Relaxed structures from a DFT study of a stack of SiO2 on the polar faces of Al0.25Ga0.75N

They can include metastable forms and reference structures, such as a clean host or a free molecule. Learned potentials proposed many of the starting structures, and made any amorphous part.

A periodic cell (Al20Ga59H6N75O73Si33), relaxed in r2SCAN:
266
Lattice="11.4786 0 0 -0.4415 11.4701 0 0.8757 -0.6175 24.9292" pbc="T T T"
N 2.296 8.833 0.446
N 8.493 7.169 0.489
N 4.622 11.056 0.585
N 9.401 4.149 0.685
N 6.239 4.887 0.747
N 3.292 5.711 0.723
N 0.158 6.44 0.707
N 5.42 7.926 0.687
N 1.032 3.388 0.849
N 10.753 9.559 0.844
N 7.784 10.318 0.841
N 1.878 0.409 0.864
N 10.372 1.126 0.929
N 7.224 1.897 0.867
N 4.132 2.691 0.952
Ga 10.29 7.707 1.233
Ga 4.092 9.294 1.216
Ga 6.791 0.078 1.349
Ga 3.743 0.842 1.309
Ga 11.152 4.693 1.341
Ga 8.029 5.4 1.255
Ga 1.918 7.027 1.269
Ga 7.218 8.509 1.306
Al 1.051 10.06 1.282
Ga 9.012 2.385 1.407
Ga 2.784 3.968 1.429
Al 5.018 6.168 1.378
Al 9.484 10.849 1.438
Al 0.592 1.65 1.458
Ga 5.909 3.163 1.501
N 8.035 5.447 3.244
N 10.275 7.719 3.213
N 4.107 9.224 3.221
N 1.102 9.982 3.2
N 6.775 0.085 3.301
N 3.727 0.852 3.284
N 0.627 1.642 3.321
N 11.171 4.688 3.286
N 5.007 6.216 3.279
N 1.973 7.012 3.257
N 7.16 8.482 3.257
N 9.445 10.793 3.311
N 8.975 2.402 3.351
N 5.91 3.203 3.413
N 2.808 3.995 3.362
Ga 1.95 0.326 3.878
Ga 10.326 1.121 3.932
Ga 4.122 2.651 3.946
Ga 1.031 3.433 3.948
Ga 9.392 4.208 3.926
Al 6.32 4.974 3.922
Al 3.263 5.747 3.909
Ga 0.164 6.48 3.875
Ga 8.516 7.22 3.894
Al 5.425 7.987 3.866
Al 2.383 8.759 3.882
Ga 10.783 9.5 3.864
Ga 7.662 10.271 3.917
Ga 4.574 11.019 3.917
Ga 7.211 1.871 3.968
N 1.94 0.34 5.824
N 6.327 4.974 5.818
N 3.235 5.757 5.812
N 8.526 7.246 5.848
N 5.417 8.027 5.779
N 2.407 8.739 5.81
N 10.778 9.513 5.813
N 10.322 1.112 5.866
N 7.193 1.838 5.905
N 4.116 2.649 5.886
N 0.996 3.444 5.88
N 9.444 4.214 5.874
N 0.188 6.451 5.851
N 7.625 10.309 5.875
N 4.601 11.008 5.885
Al 1.929 6.984 6.422
Ga 9.434 10.78 6.45
Al 6.768 0.087 6.485
Ga 3.702 0.84 6.48
Ga 0.619 1.622 6.474
Ga 8.983 2.398 6.458
Ga 5.9 3.187 6.489
Ga 2.783 3.959 6.457
Al 11.185 4.697 6.455
Ga 8.082 5.464 6.518
Ga 5.013 6.247 6.504
Ga 10.306 7.743 6.46
Ga 7.178 8.506 6.498
Al 4.144 9.255 6.453
Ga 1.059 10.031 6.457
N 11.187 4.669 8.34
N 1.933 6.962 8.325
N 6.765 0.107 8.382
N 3.676 0.886 8.436
N 0.655 1.577 8.419
N 8.981 2.385 8.378
N 5.869 3.228 8.445
N 2.815 3.92 8.393
N 10.282 7.772 8.409
N 4.182 9.232 8.369
N 1.072 10.095 8.424
N 9.444 10.768 8.388
N 8.04 5.445 8.472
N 5.064 6.247 8.501
N 7.138 8.481 8.465
Al 4.121 2.676 8.944
Ga 0.123 6.464 8.945
Ga 2.385 8.76 8.922
Ga 10.314 1.103 8.976
Ga 7.212 1.909 9.026
Ga 1.036 3.392 9.039
Ga 9.421 4.166 9.022
Ga 3.277 5.685 9.034
Ga 7.663 10.282 9.005
Ga 4.565 11.043 9.03
Al 1.962 0.37 9.051
Al 6.324 4.951 9.136
Ga 8.52 7.241 9.107
Ga 10.783 9.538 9.078
Al 5.426 8.009 9.154
N 4.09 2.728 10.781
N 10.306 1.12 10.882
N 9.438 4.103 10.934
N 0.158 6.49 10.87
N 2.366 8.687 10.86
N 7.698 10.29 10.924
N 1.996 0.39 11.002
N 7.259 1.915 10.978
N 0.998 3.309 10.985
N 3.207 5.722 11.022
N 8.541 7.244 11.049
N 4.537 11.024 11.021
N 6.321 4.932 11.099
N 5.348 8.079 11.148
N 10.833 9.579 11.079
Al 1.88 6.954 11.194
Ga 6.799 0.113 11.526
Ga 3.809 1.002 11.512
Ga 11.203 4.673 11.523
Ga 9.438 10.832 11.539
Al 0.555 1.54 11.565
Al 9.025 2.369 11.561
Ga 5.824 3.082 11.582
Ga 1.183 10.053 11.58
Ga 2.753 3.891 11.658
Ga 8.166 5.408 11.664
Ga 10.336 7.741 11.746
Ga 7.223 8.54 11.69
Al 3.948 9.337 11.662
Ga 4.979 6.215 11.802
O 5.074 1.973 13.034
O 2.678 9.756 13.112
O 11.719 0.954 13.184
H 2.803 3.782 13.177
O 6.95 -0.065 13.297
O 9.312 2.13 13.254
O 11.397 5.137 13.263
H 10.543 7.856 13.26
O 8.701 5.258 13.38
O 7.53 8.912 13.46
O 4.991 6.032 13.629
O 9.094 11.034 13.745
Si 10.301 1.079 13.964
Si 7.508 10.407 14.046
Si 10.091 5.236 14.19
Si 5.21 2.271 14.644
O 3.274 7.697 14.609
Si 3.01 9.281 14.682
O 6.389 3.412 14.764
O 4.403 10.042 14.912
Si 4.141 6.359 14.96
O 3.738 2.717 15.147
O 10.158 3.998 15.223
O 2.998 5.232 15.247
O 10.107 6.549 15.177
O 10.63 1.455 15.5
O 5.617 1.017 15.568
O 6.928 10.474 15.568
O 1.157 3.235 15.682
Si 2.692 3.748 15.822
O 1.896 9.547 15.825
O 7.758 5.589 15.89
Si 5.381 10.915 15.859
Si 11.071 2.952 16.013
Si 7.125 4.075 16.061
O 5.044 6.594 16.328
Si 8.954 6.667 16.287
O 8.644 8.266 16.518
O 10.927 9.659 16.649
O 8.135 3.008 16.739
O 5.921 4.276 17.134
Si 0.974 9.393 17.168
O 2.975 3.779 17.392
Si 9.478 9.393 17.352
O 4.89 10.564 17.35
O 10.625 3.063 17.579
O 8.618 10.745 17.631
Si 5.586 5.772 17.656
O 9.47 6.179 17.745
O 1.075 7.931 17.911
Si 9.068 2.967 18.077
O 1.444 10.533 18.244
O 6.917 6.285 18.484
Si 3.13 4.61 18.747
O 4.383 5.644 18.719
Si 5.374 -0.458 18.904
O 8.883 1.589 18.878
Si 8.426 5.782 18.922
O 9.881 8.909 18.851
Si 8.476 0.038 18.962
O 1.824 5.538 18.973
O 4.487 0.891 19.107
O 8.573 4.168 19.064
O 6.901 -0.068 19.168
Si 1.379 7.063 19.276
Si 1.691 -0.371 19.767
O 3.4 3.437 19.812
O 4.452 9.727 19.789
O 2.102 1.181 19.966
O 2.601 7.814 20.018
Si 3.588 1.856 20.075
Si 9.958 9.839 20.188
O 11.194 10.869 20.185
O 8.898 6.5 20.287
O 11.572 6.884 20.267
O 8.66 10.781 20.271
Si 3.272 9.107 20.72
O 2.152 10.271 20.82
Si 10.184 7.122 21.056
O 10.049 8.715 21.327
O 4.348 1.889 21.497
O 5.791 -0.266 22.08
O 3.648 8.656 22.242
Si 5.254 1.152 22.589
O 10.104 6.451 22.562
O 5.348 4.169 23.239
O 1.555 7.309 23.239
O 6.153 8.63 23.157
O 11.483 4.271 23.284
O 2.754 4.697 23.344
O 6.454 1.926 23.366
O 10.202 1.908 23.38
O 8.782 4.097 23.381
O 7.401 6.246 23.396
O 1.552 0.875 23.493
O 4.684 6.598 23.538
Si 2.7 8.376 23.549
Ga 6.021 10.368 23.523
O 8.208 -0.569 23.563
O 8.738 8.322 23.568
O 10.343 10.343 23.613
O 4.134 0.649 23.732
Ga 7.021 3.708 23.727
Ga 1.191 5.569 23.68
Si 8.958 6.736 23.677
O 2.006 9.859 23.669
Si 10.211 3.454 23.796
Si 6.152 7.229 23.838
Ga 11.286 0.586 23.877
Si 4.205 5.066 23.85
Si 2.721 -0.059 24.032
Si 8.87 9.851 23.997
H 8.062 1.252 24.77
H 1.938 2.76 24.753
H 11.574 9.034 24.752
H 5.098 2.117 24.868

A periodic cell (Al20Ga59H6N75O73Si33), relaxed in HSE06:
266
Lattice="11.4786 0 0 -0.4415 11.4701 0 0.8757 -0.6175 24.9292" pbc="T T T"
N 8.496 7.176 0.494
N 2.303 8.835 0.457
N 4.625 11.061 0.6
N 9.405 4.155 0.695
N 3.297 5.713 0.731
N 0.164 6.443 0.718
N 5.424 7.93 0.699
N 6.241 4.89 0.754
N 1.885 0.412 0.879
N 10.373 1.132 0.941
N 7.226 1.902 0.88
N 1.036 3.391 0.861
N 10.759 9.562 0.854
N 7.786 10.319 0.858
N 4.135 2.691 0.963
Ga 10.296 7.711 1.24
Ga 4.095 9.297 1.225
Ga 3.748 0.845 1.324
Ga 11.156 4.696 1.348
Ga 8.03 5.406 1.256
Ga 1.924 7.031 1.276
Ga 7.222 8.509 1.313
Al 1.056 10.062 1.288
Ga 6.795 0.082 1.36
Ga 9.014 2.392 1.415
Ga 2.79 3.97 1.434
Al 5.021 6.17 1.384
Al 9.489 10.853 1.444
Al 0.595 1.652 1.466
Ga 5.91 3.168 1.509
N 8.037 5.45 3.245
N 10.276 7.72 3.217
N 4.109 9.227 3.226
N 1.105 9.982 3.206
N 6.776 0.088 3.309
N 3.729 0.854 3.294
N 0.629 1.644 3.328
N 11.171 4.691 3.292
N 5.008 6.218 3.283
N 1.974 7.013 3.261
N 7.162 8.483 3.261
N 9.447 10.794 3.316
N 8.976 2.406 3.357
N 5.912 3.206 3.419
N 2.81 3.998 3.367
Ga 1.953 0.327 3.879
Ga 10.326 1.123 3.93
Ga 1.032 3.437 3.949
Ga 9.393 4.211 3.928
Al 6.322 4.977 3.923
Al 3.264 5.75 3.912
Ga 0.166 6.482 3.877
Ga 8.515 7.222 3.896
Al 5.425 7.988 3.868
Al 2.387 8.759 3.886
Ga 10.785 9.5 3.863
Ga 7.662 10.273 3.917
Ga 4.576 11.02 3.922
Ga 7.212 1.873 3.972
Ga 4.124 2.655 3.95
N 1.94 0.34 5.824
N 6.327 4.974 5.818
N 3.235 5.757 5.814
N 8.525 7.247 5.848
N 5.417 8.027 5.779
N 2.406 8.739 5.812
N 10.777 9.513 5.811
N 10.321 1.113 5.865
N 7.193 1.84 5.906
N 4.115 2.65 5.888
N 0.997 3.445 5.879
N 9.443 4.216 5.873
N 0.188 6.453 5.851
N 7.625 10.309 5.874
N 4.6 11.008 5.886
Al 1.929 6.983 6.421
Al 4.145 9.254 6.448
Ga 9.433 10.781 6.445
Al 6.767 0.087 6.482
Ga 3.701 0.841 6.477
Ga 0.618 1.622 6.469
Ga 8.984 2.398 6.455
Ga 5.898 3.188 6.487
Ga 2.782 3.96 6.454
Al 11.185 4.697 6.451
Ga 8.081 5.465 6.515
Ga 5.013 6.249 6.499
Ga 10.305 7.744 6.457
Ga 7.176 8.508 6.494
Ga 1.058 10.032 6.452
N 11.185 4.667 8.335
N 1.932 6.962 8.324
N 6.762 0.107 8.378
N 3.674 0.884 8.432
N 0.651 1.577 8.412
N 8.979 2.385 8.373
N 5.867 3.228 8.44
N 2.812 3.919 8.388
N 10.278 7.771 8.403
N 4.181 9.231 8.362
N 1.068 10.093 8.417
N 9.44 10.767 8.381
N 8.037 5.444 8.467
N 5.063 6.247 8.493
N 7.136 8.481 8.459
Al 4.118 2.677 8.935
Ga 0.119 6.463 8.933
Ga 2.384 8.762 8.909
Al 1.956 0.369 9.039
Ga 10.311 1.101 8.966
Ga 7.209 1.91 9.017
Ga 1.034 3.39 9.03
Ga 9.417 4.165 9.013
Ga 3.28 5.684 9.025
Ga 7.66 10.282 8.996
Ga 4.563 11.04 9.019
Al 6.322 4.952 9.133
Ga 8.515 7.239 9.1
Al 5.425 8.008 9.147
Ga 10.778 9.537 9.069
N 4.087 2.724 10.773
N 2.36 8.689 10.845
N 10.3 1.116 10.868
N 9.434 4.105 10.923
N 0.156 6.487 10.856
N 7.695 10.291 10.913
N 1.99 0.386 10.99
N 7.255 1.914 10.965
N 0.992 3.308 10.975
N 3.205 5.723 11.009
N 8.535 7.242 11.04
N 4.532 11.021 11.008
N 6.315 4.931 11.094
N 5.344 8.078 11.138
N 10.827 9.579 11.068
Al 1.877 6.953 11.162
Ga 6.794 0.112 11.511
Ga 3.799 0.996 11.479
Al 0.547 1.538 11.545
Al 9.023 2.368 11.541
Ga 11.198 4.672 11.515
Ga 9.433 10.832 11.532
Ga 5.821 3.08 11.572
Ga 2.748 3.891 11.642
Ga 1.174 10.048 11.553
Ga 8.162 5.406 11.657
Ga 10.333 7.737 11.73
Ga 7.219 8.542 11.677
Al 3.943 9.332 11.652
Ga 4.973 6.217 11.794
O 5.08 1.998 13.03
O 2.696 9.718 13.107
O 11.713 0.945 13.159
O 9.317 2.134 13.232
H 2.802 3.782 13.165
O 11.38 5.146 13.25
H 10.543 7.85 13.249
O 6.935 -0.071 13.28
O 8.694 5.253 13.373
O 7.528 8.921 13.443
O 4.974 6.056 13.622
O 9.081 11.043 13.715
Si 10.299 1.082 13.939
Si 7.499 10.412 14.027
Si 10.082 5.236 14.183
Si 5.208 2.275 14.641
O 3.274 7.693 14.663
Si 3.008 9.273 14.688
O 6.379 3.416 14.783
O 4.387 10.048 14.931
Si 4.141 6.352 14.967
O 3.734 2.708 15.147
O 10.168 4 15.215
O 3.003 5.219 15.235
O 10.089 6.546 15.171
O 10.633 1.456 15.472
O 6.925 10.479 15.549
O 5.616 1.017 15.554
O 1.16 3.227 15.68
Si 2.691 3.742 15.819
O 1.877 9.548 15.813
O 7.753 5.579 15.898
Si 5.382 10.92 15.855
Si 11.073 2.946 15.999
Si 7.125 4.066 16.075
O 5.05 6.559 16.334
Si 8.947 6.657 16.289
O 8.639 8.253 16.528
O 8.144 3.004 16.737
O 10.917 9.646 16.653
O 5.936 4.257 17.162
Si 0.967 9.389 17.161
O 2.971 3.787 17.387
Si 9.471 9.381 17.357
O 4.915 10.578 17.355
O 10.629 3.044 17.565
O 8.607 10.729 17.636
Si 5.592 5.753 17.669
O 9.465 6.167 17.742
O 1.08 7.934 17.915
Si 9.077 2.957 18.071
O 1.433 10.534 18.23
O 6.92 6.267 18.496
Si 3.128 4.605 18.747
O 4.387 5.628 18.727
Si 5.384 -0.459 18.91
O 8.885 1.579 18.869
Si 8.431 5.766 18.923
O 9.877 8.905 18.853
Si 8.478 0.031 18.965
O 1.826 5.537 18.975
O 4.496 0.887 19.115
O 8.589 4.155 19.063
O 6.908 -0.074 19.191
Si 1.384 7.062 19.275
Si 1.691 -0.381 19.756
O 3.39 3.423 19.804
O 4.454 9.727 19.791
O 2.11 1.165 19.965
O 2.613 7.803 20.012
Si 3.59 1.847 20.075
Si 9.96 9.835 20.186
O 11.198 10.86 20.18
O 8.911 6.485 20.282
O 11.579 6.89 20.271
O 8.671 10.784 20.272
Si 3.274 9.098 20.715
O 2.147 10.251 20.801
Si 10.186 7.121 21.053
O 10.044 8.712 21.322
O 4.347 1.888 21.497
O 5.795 -0.251 22.106
O 3.642 8.654 22.239
Si 5.248 1.163 22.599
O 10.094 6.462 22.562
O 5.362 4.206 23.236
O 6.148 8.638 23.181
O 11.48 4.29 23.299
O 1.567 7.312 23.262
O 6.436 1.948 23.377
O 10.216 1.923 23.391
O 8.785 4.103 23.398
O 2.765 4.704 23.357
O 7.402 6.259 23.409
O 1.554 0.872 23.522
Ga 6.026 10.377 23.54
O 8.211 -0.564 23.592
O 4.681 6.616 23.56
O 8.735 8.331 23.581
Si 2.712 8.377 23.559
O 10.342 10.347 23.644
O 4.131 0.662 23.741
Ga 7.023 3.72 23.733
Ga 1.204 5.572 23.693
Si 8.958 6.746 23.683
O 2.027 9.863 23.686
Si 10.215 3.465 23.808
Ga 11.286 0.591 23.89
Si 4.213 5.08 23.859
Si 6.155 7.237 23.853
Si 2.727 -0.056 24.05
Si 8.87 9.854 24.019
H 8.064 1.254 24.786
H 1.94 2.753 24.767
H 11.58 9.044 24.764
H 5.105 2.108 24.879
